Relaxed structures: amorphous SiO2/HfO2 with an oxide layer of 50% B and 50% Na

Each slab has the added oxide between SiO2 below and HfO2 above. Learned potentials melted, quenched and relaxed it. DFT then relaxed only its middle, for up to 12 steps.

A slab (B4Hf24Na4O104Si24), relaxed in r2SCAN:
160
Lattice="10.5 0 0 0 10.5 0 0 0 28" pbc="T T F"
O 4.016 4.548 5.102
O 1.372 5.433 5.221
O 9.2 5.596 5.174
O 5.059 8.904 5.183
O 6.581 5.103 5.308
O 3.246 7.139 5.281
O 7.426 7.683 5.347
O 7.062 10.428 5.42
O 5.934 2.507 5.466
O 8.515 2.015 5.569
O 2.529 9.743 5.56
O 0.161 3.307 5.742
Si 2.9 5.617 5.689
Si 5.436 4.038 5.773
Si 7.759 6.128 5.756
Si 6.535 8.962 5.849
O 0.315 0.647 5.872
Si 0.003 4.905 5.895
Si 3.629 8.592 5.853
Si 7.073 1.446 5.999
Si 9.963 1.967 6.271
Si 1.467 10.311 6.645
O 2.956 5.472 7.314
O 5.168 4.098 7.388
O 7.894 6.068 7.367
O 0.84 8.974 7.363
O 10.377 5.223 7.494
O 3.792 8.636 7.489
O 6.391 8.9 7.488
O 7.075 1.338 7.618
O 2.117 0.875 7.718
O 5.305 6.587 7.848
O 9.82 1.981 7.892
Si 4.356 5.309 8.113
O 4.625 1.343 8.197
Si 5.158 8.145 8.23
Si 9.157 5.873 8.347
Si 0.021 8.737 8.741
Si 3.187 1.156 8.911
Si 6.098 1.593 8.866
O 9.683 7.337 8.875
O 9.573 10.029 8.884
Si 9.765 1.104 9.244
O 6.517 3.043 9.496
O 8.671 4.893 9.554
O 4.042 5.262 9.68
O 5.083 8.294 9.815
O 3.17 2.468 9.885
O 3.043 10.376 9.896
O 6.088 0.488 10.047
O 0.994 8.662 10.038
O 0.613 1.38 10.12
O 8.548 1.476 10.21
Si 7.445 4.101 10.332
O 6.416 5.227 10.795
Si 2.105 9.503 10.88
Si 4.832 5.291 11.11
Na 9.931 7.23 11.308
Si 4.646 8.208 11.385
Si 3.491 2.599 11.491
Si 5.8 0.448 11.638
O 3.062 8.455 11.593
O 8.037 3.43 11.689
Si 0.84 1.384 11.761
Si 8.402 1.85 11.816
O 4.187 4.012 11.87
O 4.774 6.692 11.895
O 4.53 1.425 11.96
O 5.464 9.423 12.106
O 1.401 10.379 12.051
O 2.021 2.414 12.175
O 7.161 0.959 12.379
O 9.891 1.639 12.394
O 8.87 8.473 12.744
O 10.02 6.433 13.391
B 8.962 7.506 13.644
O 1.833 5.874 13.869
B 0.735 6.714 14.011
Na 7.544 9.617 14.491
O 8.525 2.116 14.634
Na 9.322 4.471 14.652
O 8.148 7.316 14.708
O 3.948 6.752 14.79
O 0.859 7.801 14.794
Na 1.761 9.879 14.76
O 0.435 1.482 14.876
B 2.755 6.16 14.91
B 9.58 1.377 15.101
O 9.181 0.519 16.142
O 2.296 5.875 16.203
O 2.85 0.791 16.411
O 6.122 0.841 16.441
O 6.217 8.638 16.446
O 2.805 3.308 16.524
O 6.138 3.344 16.539
O 9.738 5.982 16.466
O 6.263 6.108 16.489
O 2.712 8.497 16.63
Hf 1.154 2.122 16.728
O 9.767 3.179 16.664
Hf 4.611 7.355 16.668
O 9.673 8.535 16.71
Hf 7.797 2.08 16.785
Hf 7.99 7.233 16.762
Hf 0.858 7.354 16.882
Hf 4.478 2.028 16.971
O 0.856 0.592 17.98
Hf 2.66 4.727 18.032
Hf 6.202 4.753 18.019
Hf 2.721 9.921 18.041
Hf 6.198 9.949 18.041
Hf 9.723 4.679 18.057
O 4.347 5.882 18.062
Hf 9.607 9.972 18.062
O 7.923 0.664 18.283
O 7.988 5.831 18.284
O 0.976 5.881 18.339
O 4.453 0.632 18.392
O 1.041 3.326 18.478
O 7.904 3.344 18.456
O 4.446 3.365 18.523
O 0.963 8.643 18.535
O 4.502 8.607 18.457
O 7.875 8.597 18.485
O 2.699 4.502 20.162
O 6.201 4.503 20.161
O 9.699 4.502 20.161
O 2.698 9.754 20.174
O 6.2 9.753 20.171
O 9.697 9.754 20.176
O 2.699 1.973 20.361
O 6.196 1.974 20.362
O 9.697 1.975 20.363
O 2.699 7.228 20.366
O 6.197 7.227 20.365
O 9.699 7.227 20.366
Hf 0.949 3.088 20.643
Hf 4.448 3.087 20.645
Hf 7.947 3.089 20.644
Hf 0.949 8.342 20.658
Hf 4.449 8.34 20.656
Hf 7.948 8.341 20.657
Hf 2.698 5.75 21.748
Hf 6.197 5.75 21.748
Hf 9.697 5.749 21.748
Hf 2.698 0.505 21.756
Hf 6.198 0.503 21.755
Hf 9.697 0.506 21.757
O 0.948 4.454 22.118
O 4.449 4.454 22.118
O 7.951 4.455 22.118
O 0.949 9.708 22.133
O 4.452 9.706 22.13
O 7.946 9.708 22.132
O 4.446 1.648 22.176
O 7.946 1.65 22.174
O 0.948 1.65 22.173
O 0.948 6.894 22.177
O 4.447 6.894 22.178
O 7.946 6.895 22.177

A slab (B4Hf24Na4O104Si24), relaxed in r2SCAN:
160
Lattice="10.5 0 0 0 10.5 0 0 0 29" pbc="T T F"
O 4.233 2.712 5.531
O 6.726 3.791 5.461
O 1.91 1.123 5.92
O 9.252 4.657 5.957
Si 5.255 3.833 6.146
O 4.84 5.424 6.124
O 0.233 6.815 6.274
O 0.331 9.541 6.296
Si 3.357 1.663 6.447
Si 7.985 3.82 6.489
O 4.16 0.255 6.675
O 8.543 8.26 6.749
O 8.288 2.269 6.807
Si 10.364 5.351 6.912
Si 10.164 8.204 6.909
Si 1.011 0.326 7.022
O 1.026 4.237 7.055
O 6.202 9.382 7.148
O 4.175 7.852 7.281
Si 4.406 6.244 7.49
Si 4.647 9.438 7.528
O 10.489 1.35 7.727
O 2.946 2.609 7.728
O 5.408 3.419 7.742
Si 7.622 9.087 7.802
O 7.623 4.59 7.879
O 3.037 5.492 7.881
Si 8.918 1.454 8.045
Si 2.288 4.052 8.056
O 8.337 10.475 8.139
O 1.908 10.267 8.246
O 9.9 5.67 8.444
O 10.433 8.205 8.523
Si 6.268 4.406 8.732
O 5.475 5.844 8.699
O 4.267 9.809 9.069
O 7.386 8.302 9.187
O 8.599 2.178 9.443
Si 10.288 6.881 9.45
O 1.9 4.003 9.635
Si 2.772 9.986 9.585
O 6.746 3.878 10.174
O 1.027 6.441 10.325
O 2.485 8.58 10.345
O 2.893 0.793 10.54
O 4.138 3.228 10.547
O 9.229 7.386 10.635
O 5.593 0.984 10.677
Si 8.127 3.119 10.712
Si 7.932 8.388 10.707
Si 2.932 4.296 10.849
O 3.373 5.88 10.898
Si 4.181 1.674 11.04
Si 2.303 7.121 11.027
O 7.997 10.017 10.956
O 9.181 4.005 11.448
Si 6.904 0.573 11.567
O 7.661 1.965 11.859
O 7.06 7.907 12.008
O 2.359 3.874 12.319
Na 9.963 5.823 12.492
O 1.95 7.316 12.566
O 3.978 1.767 12.667
O 6.259 10.301 12.859
Na 9.607 2.482 13.238
O 1.369 9.527 13.212
Si 2.766 2.666 13.331
Si 6.806 8.817 13.366
O 1.482 1.698 13.451
B 1.933 8.299 13.531
Si 1.09 0.301 14.239
Na 4.28 0.07 14.327
O 5.623 8.233 14.313
O 8.095 9.079 14.253
O 9.681 6.633 14.49
O 10.048 0.554 14.614
O 3.289 3.189 14.745
O 2.527 7.999 14.702
O 9.82 3.675 15.118
O 2.05 0.051 15.493
Na 8.159 5.134 15.555
B 9.812 7.215 15.643
O 4.968 1.833 15.78
B 4.094 2.945 15.842
O 10.398 8.526 15.868
Hf 8.82 10.038 15.854
B 0.151 3.805 16.04
O 7.527 1.111 16.084
Hf 5.649 8.132 16.311
Hf 1.935 8.688 16.47
O 9.28 6.638 16.818
Si 6.185 1.504 16.863
O 4.079 3.737 16.903
O 1.02 3.962 16.948
O 7.295 8.964 16.888
O 3.958 8.842 17.028
O 5.931 6.462 17.208
O 5.705 0.192 17.74
O 1.41 7.112 17.672
O 6.327 2.784 17.885
O 9.331 10.081 17.94
O 2.001 10.049 18.127
O 9.425 3.168 18.348
O 2.473 2.212 18.525
Hf 9.499 6.651 18.744
Hf 4.109 3.239 18.841
Hf 0.906 3.305 18.948
Hf 7.334 9.826 18.907
Hf 3.97 9.936 18.934
O 7.964 5.297 19.119
Hf 6.38 6.502 19.161
Hf 0.386 10.144 19.165
Hf 7.788 3.064 19.291
O 2.698 4.69 19.281
O 8.005 7.896 19.279
Hf 2.115 6.603 19.424
O 5.59 8.627 19.421
O 7.79 1.13 19.551
O 0.19 5.232 19.637
O 4.606 1.315 19.725
O 5.302 4.87 19.689
O 0.123 8.177 19.712
O 3.137 8.256 19.707
O 0.171 1.478 19.767
O 1.308 3.136 21.312
O 6.558 3.139 21.312
O 1.306 6.627 21.314
O 6.557 6.629 21.314
O 1.304 10.127 21.31
O 6.554 10.132 21.308
O 4.031 3.129 21.512
O 9.279 3.13 21.506
O 4.028 6.627 21.513
O 9.278 6.629 21.51
O 4.026 10.125 21.506
O 9.277 10.131 21.5
Hf 5.14 1.377 21.794
Hf 10.392 1.38 21.792
Hf 5.145 4.879 21.8
Hf 10.395 4.88 21.796
Hf 5.14 8.377 21.796
Hf 10.391 8.379 21.793
Hf 2.556 3.126 22.899
Hf 7.806 3.128 22.896
Hf 2.555 6.624 22.901
Hf 7.806 6.629 22.899
Hf 2.553 10.123 22.897
Hf 7.805 10.129 22.892
O 1.258 1.381 23.266
O 3.698 1.371 23.319
O 6.509 1.383 23.265
O 8.95 1.377 23.317
O 1.261 4.879 23.274
O 3.704 4.875 23.326
O 6.512 4.882 23.275
O 8.954 4.878 23.32
O 1.258 8.376 23.269
O 3.699 8.376 23.324
O 6.51 8.384 23.267
O 8.951 8.382 23.318

A slab (B4Hf24Na4O104Si24), relaxed in r2SCAN:
160
Lattice="10.5 0 0 0 10.5 0 0 0 29" pbc="T T F"
O 2.177 1.953 5.237
O 4.917 3.121 5.499
O 10.025 1.533 5.655
O 7.594 2.522 5.751
O 1.139 9.95 5.757
O 7.888 10.375 5.884
Si 1.027 1.058 6.015
Si 3.613 2.255 6.01
O 4.228 0.771 6.184
Si 8.544 1.323 6.3
Si 6.32 3.353 6.336
O 6.665 4.953 6.343
O 7.317 7.693 6.281
O 0.892 7.412 6.496
O 9.104 5.886 6.617
O 3.289 8.769 6.635
O 0.946 4.78 6.838
Si 1.653 8.799 6.804
Si 7.544 6.204 6.924
Si 7.343 9.203 6.884
Si 0.102 6.146 7.146
Si 4.272 9.977 7.154
O 3.107 3.1 7.31
O 5.803 9.532 7.276
O 1.308 1.248 7.621
O 6.145 2.661 7.814
Si 2.081 4.221 7.845
O 8.712 1.345 7.944
O 3.034 5.487 8.201
O 8.376 9.32 8.164
O 1.35 9.315 8.346
O 3.615 0.023 8.539
O 7.179 6.339 8.503
Si 2.012 0.276 8.732
O 10.498 6.438 8.725
Si 8.544 0.18 9.068
O 1.502 3.535 9.181
Si 5.968 3.307 9.396
O 4.428 3.737 9.533
Si 3.712 5.179 9.654
Si 6.445 6.211 9.905
O 4.795 6.343 9.925
O 7.207 0.085 9.98
O 9.789 0.253 10.062
O 6.749 4.607 10.066
O 1.853 0.692 10.222
Si 10.355 6.28 10.381
O 6.289 2.296 10.594
Si 1.384 3.984 10.743
O 10.441 4.69 10.759
O 8.841 6.669 10.824
O 2.659 5.037 10.885
O 6.632 7.484 10.946
Si 6.907 1 11.274
O 0.799 7.027 11.42
Si 9.554 0.084 11.667
Si 1.796 1.148 11.743
O 1.486 2.725 11.725
Si 8.058 7.725 11.763
Na 4.293 7.918 11.753
O 8.855 9.137 11.846
O 8.364 1.194 12.041
O 5.87 0.394 12.311
O 3.267 0.879 12.323
O 0.469 0.394 12.37
O 2.347 8.315 13.016
Si 4.543 0.429 13.252
O 7.662 7.4 13.275
O 0.998 4.717 13.414
Hf 1.145 6.762 13.504
O 4.339 9.342 13.615
Na 8.581 2.889 13.785
B 2.908 9.234 13.819
O 10.029 7.475 14.333
O 4.669 1.302 14.565
O 2.325 10.175 14.575
O 0.095 2.39 14.66
Si 1.176 3.704 14.679
Si 8.464 7.561 14.721
O 2.586 2.972 14.867
O 2.473 6.615 15.009
O 9.524 0.378 15.19
Na 5.097 3.557 15.167
O 8.027 9.03 15.38
B 0.008 1.288 15.495
O 7.322 2.991 15.545
O 7.885 6.364 15.586
Hf 3.005 1.169 15.831
B 8.452 10.284 15.812
O 0.713 4.598 15.929
B 2.798 6.164 16.241
Na 5.522 8.848 16.17
O 3.829 5.276 16.453
O 0.878 1.087 16.562
O 7.748 0.481 16.762
O 3.664 10.157 16.947
O 4.119 2.241 17.286
Hf 7.587 2.678 17.357
O 2.087 6.612 17.381
Hf 7.596 5.755 17.498
O 6.119 7.095 17.597
O 9.034 4.078 17.712
O 6.231 4.195 17.743
O 9.539 6.658 17.707
Hf 0.41 4.973 17.8
Hf 4.051 4.171 18.109
O 9.48 9.511 18.205
O 2.097 3.995 18.384
O 5.961 9.655 18.413
Hf 0.542 0.29 18.634
Hf 4.411 0.517 18.552
O 9.351 1.535 18.823
O 6.263 1.651 18.802
Hf 7.761 10.427 18.835
O 2.396 1.123 19.035
Hf 2.495 7.385 19.262
Hf 9.602 7.721 19.348
O 1.006 8.783 19.321
Hf 5.892 7.784 19.389
O 3.984 8.63 19.448
O 4.138 5.886 19.465
O 7.676 6.053 19.542
O 0.67 6.084 19.592
O 7.771 8.624 19.811
O 4.215 3.345 20.214
O 7.708 3.365 20.429
O 0.657 3.329 20.453
O 0.532 0.803 20.652
O 7.702 0.828 20.706
O 4.356 0.866 20.657
Hf 2.399 2.325 20.76
Hf 5.995 2.365 20.871
Hf 9.418 2.363 20.884
O 2.429 6.799 21.265
O 5.931 6.798 21.26
O 9.443 6.795 21.264
Hf 0.701 5.261 21.464
Hf 4.201 5.265 21.462
Hf 7.705 5.262 21.462
O 2.434 9.369 21.942
O 5.939 9.371 21.93
O 9.434 9.365 21.945
O 2.45 4.276 21.961
O 5.951 4.279 21.959
O 9.449 4.272 21.969
Hf 0.68 10.468 22.489
Hf 4.181 10.47 22.479
Hf 7.682 10.47 22.491
O 2.439 1.306 22.644
O 5.938 1.306 22.646
O 9.441 1.302 22.662
Hf 2.437 7.701 23.071
Hf 5.937 7.706 23.065
Hf 9.44 7.698 23.072
O 0.691 6.447 23.209
O 4.19 6.451 23.203
O 7.691 6.453 23.2
O 0.686 8.888 23.791
O 4.192 8.892 23.782
O 7.68 8.891 23.791

A slab (B4Hf24Na4O104Si24), relaxed in r2SCAN:
160
Lattice="10.5 0 0 0 10.5 0 0 0 28" pbc="T T F"
O 7.251 0.693 5.312
O 0.292 7.362 5.342
O 4.544 0.043 5.395
O 9.718 9.804 5.427
O 3.735 7.748 5.537
O 1.915 9.595 5.467
O 5.562 2.706 5.785
O 0.119 4.393 5.76
Si 5.759 1.071 5.949
Si 0.486 8.895 5.912
Si 3.477 9.357 5.917
Si 8.717 0.44 6.043
O 9.642 1.796 6.042
O 4.323 5.068 6.042
Si 0.344 5.976 6.239
Si 3.5 6.407 6.499
Si 5.507 4.121 6.657
O 1.92 6.02 6.716
Si 10.071 3.192 6.754
O 6.832 5.11 6.789
O 9.479 6.137 7.168
O 5.866 0.78 7.545
O 8.721 3.647 7.519
O 0.529 8.757 7.546
O 3.595 9.379 7.546
O 8.28 10.356 7.515
Si 8.234 5.179 7.656
O 4.152 6.838 7.926
O 6.113 8.684 7.931
O 0.654 3.058 7.97
O 5.189 3.599 8.165
Si 6.819 10.139 8.198
Si 4.563 8.34 8.35
O 0.574 0.648 8.542
Si 0.458 9.596 8.918
O 7.982 5.99 9.03
Si 0.547 2.119 9.277
Si 5.584 3.858 9.717
O 1.619 8.776 9.698
O 7.198 3.622 9.77
O 7.109 10.104 9.793
O 9.665 9.539 9.936
O 9.7 2.655 10.041
O 4.528 8.07 9.978
O 10.436 6.731 10.067
O 5.112 5.363 10.169
O 2.545 6.34 10.238
O 1.792 2.135 10.309
Si 8.868 6.425 10.317
Si 1.347 7.399 10.52
Si 4.119 6.585 10.6
O 4.978 2.777 10.736
Si 8.498 3.507 10.726
Si 8.248 9.374 10.713
O 8.118 7.738 10.937
O 8.818 5.053 11.219
Si 1.993 1.556 11.828
O 1.907 10.445 11.81
O 8.03 2.697 12.023
O 1.337 7.856 12.069
O 4.197 6.605 12.222
O 8.096 10.078 12.164
Si 4.979 2.364 12.325
O 5.795 0.949 12.549
O 3.385 1.975 12.546
O 0.788 2.136 12.71
Si 1.879 9.181 12.83
Na 6.707 5.421 13.096
Si 7.124 0.333 13.25
B 8.398 2.676 13.347
O 3.458 8.935 13.28
O 5.436 3.483 13.356
Si 4.196 7.49 13.597
O 1.332 4.962 13.805
O 9.121 3.617 13.949
O 7.93 1.563 14.025
O 5.763 7.462 14.004
O 0.985 9.549 14.105
Hf 0.609 3.172 14.327
Na 3.605 4.455 14.477
O 6.766 9.9 14.492
O 0.344 6.972 14.687
B 0.986 5.81 14.844
O 3.372 6.877 14.849
Na 3.289 0.455 14.892
O 2.14 2.47 15.454
Na 6.35 2.592 15.62
Hf 6.575 8.323 15.663
Hf 0.059 8.671 15.663
O 10.279 1.968 15.796
O 8.544 7.666 15.8
O 1.215 5.247 16.13
O 9.114 10.398 16.077
B 9.203 1.267 16.178
O 4.762 9.244 16.355
O 4.669 3.97 16.487
O 1.409 10.372 16.605
O 5.456 6.673 16.682
O 4.472 1.623 16.825
Hf 3.594 7.525 16.827
O 1.552 7.86 16.878
B 3.978 2.904 17.011
O 8.511 5.091 16.997
O 8.326 1.838 17.098
Hf 1.398 1.832 17.276
O 7.243 8.737 17.665
O 2.873 3.242 17.827
Hf 8.576 6.992 17.751
O 9.9 8.695 17.952
O 0.202 3.356 18.108
Hf 1.397 4.979 18.058
Hf 5.357 5.113 18.063
Hf 8.428 10.317 18.106
Hf 4.717 10.435 18.053
Hf 8.524 3.672 18.253
Hf 1.422 9.412 18.318
O 6.59 3.586 18.381
O 3.321 5.976 18.353
O 3.402 8.784 18.433
O 6.595 0.616 18.649
O 2.884 0.742 18.617
O 10.383 0.695 18.617
O 10.299 6.122 18.654
O 6.893 6.274 18.726
O 1.487 4.847 20.259
O 4.986 4.845 20.257
O 8.484 4.848 20.26
O 1.488 10.098 20.256
O 4.985 10.094 20.258
O 8.484 10.097 20.255
O 1.487 2.124 20.452
O 4.986 2.121 20.453
O 8.485 2.123 20.451
O 1.485 7.372 20.451
O 4.986 7.37 20.452
O 8.485 7.372 20.452
Hf 3.235 1.007 20.743
Hf 6.735 1.007 20.743
Hf 10.235 1.01 20.739
Hf 3.234 6.256 20.741
Hf 6.734 6.256 20.743
Hf 10.234 6.258 20.743
Hf 1.487 3.593 21.843
Hf 4.986 3.591 21.841
Hf 8.486 3.592 21.843
Hf 1.486 8.843 21.839
Hf 4.986 8.84 21.841
Hf 8.486 8.843 21.839
O 3.236 4.884 22.214
O 6.733 4.883 22.215
O 10.235 4.886 22.216
O 3.235 10.133 22.215
O 6.736 10.134 22.214
O 10.235 10.136 22.209
O 3.236 2.443 22.27
O 6.736 2.442 22.269
O 10.236 2.444 22.267
O 3.235 7.692 22.266
O 6.736 7.692 22.268
O 10.236 7.695 22.267

A slab (B4Hf24Na4O104Si24), relaxed in r2SCAN:
160
Lattice="10.5 0 0 0 10.5 0 0 0 28" pbc="T T F"
O 6.674 5.241 5.045
O 9.338 4.465 5.186
O 5.724 2.921 5.289
O 8.583 6.984 5.275
O 5.652 0.36 5.419
O 3.814 4.537 5.5
O 0.122 8.522 5.517
O 7.84 9.416 5.513
O 0.932 2.723 5.562
Si 5.435 4.437 5.744
Si 8.158 5.497 5.675
O 5.369 8.294 5.665
O 1.144 0.239 5.76
O 3.397 1.702 5.852
O 3.029 6.829 5.881
Si 9.041 8.372 5.931
Si 5.002 1.686 6.035
Si 0.051 3.935 6.14
Si 6.322 9.556 6.079
Si 1.845 1.586 6.262
O 1.177 5.092 6.362
O 2.973 9.179 6.406
Si 1.333 9.261 6.363
Si 2.759 5.348 6.463
Si 4.019 7.942 6.497
O 5.596 4.886 7.306
O 8.157 5.403 7.302
O 9.838 3.473 7.534
O 5.412 1.902 7.58
O 8.956 8.503 7.553
O 6.14 9.698 7.697
O 1.737 1.59 7.882
O 4.577 7.365 7.934
O 0.969 8.95 7.92
O 3.217 5.222 8.046
Si 8.679 4.283 8.353
Si 4.744 5.787 8.359
O 9.903 0.354 8.615
Si 9.995 9.21 8.565
O 3.861 0.05 8.847
Si 6.416 2.134 8.834
O 7.448 3.324 8.811
Si 5.2 9.628 9.022
O 7.321 0.844 9.248
Si 2.525 0.971 9.257
O 8.941 5.147 9.719
O 10.047 8.125 9.731
O 5.22 5.647 9.831
Si 8.803 0.676 9.919
O 5.511 2.582 10.037
O 1.593 0.011 10.215
O 3.011 2.184 10.259
O 5.637 8.952 10.306
O 9.151 2.006 10.77
O 8.735 9.873 10.936
Si 4.367 2.544 11.13
Si 9.541 8.438 11.207
Si 8.482 5.48 11.26
Si 5.299 5.423 11.421
O 3.017 8.819 11.64
O 6.907 5.254 11.658
O 8.847 7.036 11.691
Si 1.696 9.731 11.669
O 4.399 4.074 11.786
O 0.388 8.792 12.025
O 9.344 4.367 12.106
O 4.78 1.5 12.246
O 4.606 6.637 12.192
Si 9.304 2.725 12.258
O 0.32 2.31 12.748
Si 3.977 8.053 12.733
O 1.652 0.347 12.845
Na 1.562 4.156 13.241
O 5.16 9.002 13.224
B 0.491 1.003 13.273
O 8.258 2.275 13.358
Hf 5.579 0.371 13.696
O 2.943 7.748 13.945
O 10.107 0.424 14.071
O 7.32 10.192 14.483
Na 4.156 3.828 14.621
O 2.692 5.443 14.575
O 3.932 0.486 14.693
B 2.749 6.718 14.9
O 6.231 1.984 14.997
O 2.361 2.354 14.985
Hf 8.381 1.19 15.143
B 2.972 1.156 15.299
Na 1.248 9.211 15.275
B 6.341 2.885 16.016
Na 6.823 8.693 16.12
O 2.543 7.257 16.171
O 10.027 1.333 16.408
O 7.664 3.101 16.412
O 2.424 0.592 16.454
O 5.257 3.512 16.561
Hf 1.196 2.401 16.758
O 7.912 0.22 17.23
O 0.185 9.002 17.329
O 5.064 7.307 17.442
O 10.226 3.745 17.489
O 4.936 0.212 17.599
O 8.078 7.261 17.578
O 2.296 3.737 17.796
Hf 3.154 7.167 18.028
Hf 9.868 0.239 18.188
Hf 3.127 0.34 18.379
O 1.179 1.231 18.442
Hf 8.133 3.665 18.358
O 1.177 6.405 18.428
Hf 9.867 7.525 18.396
Hf 4.848 3.75 18.55
Hf 6.524 0.362 18.693
O 6.558 4.996 18.66
O 6.46 2.457 18.795
Hf 6.464 7.113 18.76
Hf 0.835 4.524 18.909
O 3.17 8.939 19.021
O 8.973 1.963 19.141
O 9.273 5.399 19.147
O 3.795 5.516 19.098
O 3.794 2.061 19.17
O 9.124 9.141 19.249
O 6.503 8.998 19.262
O 5.131 0.274 20.75
O 5.125 3.777 20.745
O 10.382 0.282 20.754
O 10.376 3.791 20.751
O 5.132 7.272 20.753
O 10.384 7.296 20.762
O 2.601 0.28 20.947
O 2.596 3.78 20.938
O 7.848 3.786 20.945
O 2.602 7.283 20.95
O 7.851 0.281 20.95
O 7.854 7.285 20.957
Hf 3.712 2.031 21.227
Hf 8.961 2.035 21.231
Hf 3.716 5.529 21.228
Hf 8.966 5.535 21.241
Hf 3.717 9.03 21.233
Hf 8.97 9.035 21.245
Hf 1.128 0.284 22.339
Hf 6.377 0.278 22.338
Hf 1.128 3.783 22.335
Hf 6.374 3.779 22.333
Hf 1.134 7.285 22.345
Hf 6.379 7.277 22.341
O 5.076 2.03 22.704
O 10.328 2.042 22.705
O 5.081 5.522 22.707
O 10.335 5.539 22.715
O 5.082 9.027 22.711
O 10.333 9.043 22.726
O 2.271 2.034 22.757
O 7.519 2.031 22.756
O 2.278 5.529 22.756
O 7.524 5.528 22.766
O 2.277 9.035 22.762
O 7.523 9.031 22.768

A slab (B4Hf24Na4O104Si24), relaxed in r2SCAN:
160
Lattice="10.5 0 0 0 10.5 0 0 0 28" pbc="T T F"
O 9.456 5.36 5.038
O 4.896 7.964 5.034
O 6.75 5.894 5.06
O 4.37 0.25 5.335
O 0.571 7.324 5.335
O 1.628 4.806 5.421
O 2.514 9.02 5.436
O 4.18 5.397 5.492
Si 5.356 6.507 5.653
O 6.089 2.103 5.801
O 3.513 2.834 5.78
Si 0.357 5.767 5.774
Si 4.083 9.208 5.759
O 0.042 10.028 5.789
Si 8.049 5.33 5.865
Si 1.043 8.726 5.995
Si 3.06 4.377 6.093
Si 4.574 1.642 6.153
O 7.927 3.803 6.374
O 8.487 1.21 6.57
Si 7.349 2.369 6.782
Si 9.803 0.37 6.993
O 8.207 6.273 7.186
O 5.62 6.753 7.236
O 4.476 9.098 7.339
O 0.142 5.611 7.395
O 1.114 8.47 7.587
O 0.369 1.413 7.697
O 2.906 4.525 7.717
O 4.504 1.344 7.757
O 9.441 9.755 8.121
Si 4.758 7.742 8.173
O 6.78 2.412 8.318
Si 9.351 6.058 8.3
O 3.315 7.041 8.34
Si 0.017 8.71 8.745
Si 5.513 1.682 8.944
Si 2.998 5.581 8.942
O 9.692 7.39 9.126
Si 0.428 1.678 9.355
O 8.884 4.996 9.429
O 0.244 3.26 9.629
O 5.722 0.293 9.714
O 5.338 7.996 9.652
O 4.293 5.176 9.817
O 1.775 5.64 10.003
O 0.849 9.257 10
O 9.578 1.034 10.084
O 1.87 1.32 10.096
O 5.186 2.749 10.079
Si 9.649 4.065 10.502
Si 4.517 3.968 10.846
Si 4.762 8.138 11.169
O 3.154 8.434 11.15
Si 5.652 0.364 11.333
O 8.653 3.084 11.331
O 3.093 3.357 11.323
Si 1.556 8.698 11.345
Si 8.698 1.447 11.424
Si 2.717 1.786 11.452
Si 1.265 5.812 11.551
O 4.148 0.986 11.729
O 7.143 0.983 11.702
O 10.403 4.908 11.677
O 0.787 7.341 11.717
O 5.559 9.355 11.893
O 5.113 6.844 12.024
O 5.439 4.49 12.053
O 1.261 9.724 12.528
O 9.616 0.908 12.642
O 1.685 1.707 12.703
B 5.209 5.678 12.72
O 2.243 5.522 12.782
Si 0.619 0.562 13.171
Na 9.405 4.795 13.993
O 4.984 5.652 14.051
O 7.85 6.435 14.353
Hf 3.07 5.697 14.601
O 0.488 0.334 14.741
B 7.19 7.316 14.949
O 9.216 2.723 15.235
O 6.694 2.514 15.311
B 7.955 2.547 15.291
O 2.799 7.423 15.423
O 2.773 4.06 15.521
O 6.437 8.148 15.565
Na 3.861 9.883 15.614
Na 6.314 4.859 15.714
B 1.079 0.762 15.916
O 2.365 1.143 15.955
O 0.289 0.781 17.044
Hf 2.988 2.809 17.056
O 4.827 3.783 17.182
O 4.654 1.269 17.325
O 7.961 3.823 17.306
O 1.14 6.09 17.285
O 4.564 6.314 17.28
O 7.967 1.204 17.408
O 0.98 3.308 17.416
O 7.75 6.58 17.358
Hf 2.676 7.392 17.477
Na 9.909 7.589 17.495
Hf 9.63 2.56 17.612
Hf 6.329 2.534 17.744
Hf 6.072 7.635 17.672
O 4.227 8.882 17.701
O 1.538 8.936 17.812
O 6.472 9.291 18.706
Hf 4.561 0 18.845
O 2.88 3.87 18.882
Hf 0.987 4.938 18.877
Hf 4.565 5.019 18.91
Hf 8.07 5.244 18.885
O 9.589 9.278 18.859
Hf 0.807 10.373 18.877
Hf 8.068 10.446 18.973
O 9.694 3.919 19.088
O 2.705 0.813 19.246
O 6.306 3.949 19.222
O 2.812 6.444 19.347
O 6.219 1.245 19.398
O 9.759 1.32 19.354
O 9.765 6.353 19.403
O 6.166 6.52 19.39
O 0.992 0.029 21.024
O 4.502 0.029 21.026
O 7.993 0.027 21.029
O 0.992 5.279 21.024
O 4.499 5.28 21.026
O 7.993 5.276 21.028
O 0.992 2.552 21.217
O 4.494 2.554 21.219
O 7.991 2.552 21.225
O 0.994 7.804 21.216
O 4.496 7.804 21.22
O 7.994 7.803 21.222
Hf 2.744 1.44 21.508
Hf 6.243 1.437 21.513
Hf 9.742 1.437 21.511
Hf 2.745 6.69 21.508
Hf 6.245 6.687 21.512
Hf 9.743 6.688 21.51
Hf 0.993 4.024 22.606
Hf 4.494 4.023 22.609
Hf 7.993 4.023 22.611
Hf 0.996 9.274 22.607
Hf 4.497 9.274 22.609
Hf 7.996 9.273 22.611
O 2.745 0.066 22.977
O 6.244 0.063 22.987
O 9.744 0.065 22.984
O 2.742 2.876 23.032
O 6.241 2.873 23.039
O 9.744 2.875 23.036
O 2.743 5.316 22.978
O 6.243 5.314 22.985
O 9.742 5.316 22.982
O 2.745 8.126 23.034
O 6.245 8.122 23.038
O 9.747 8.125 23.034
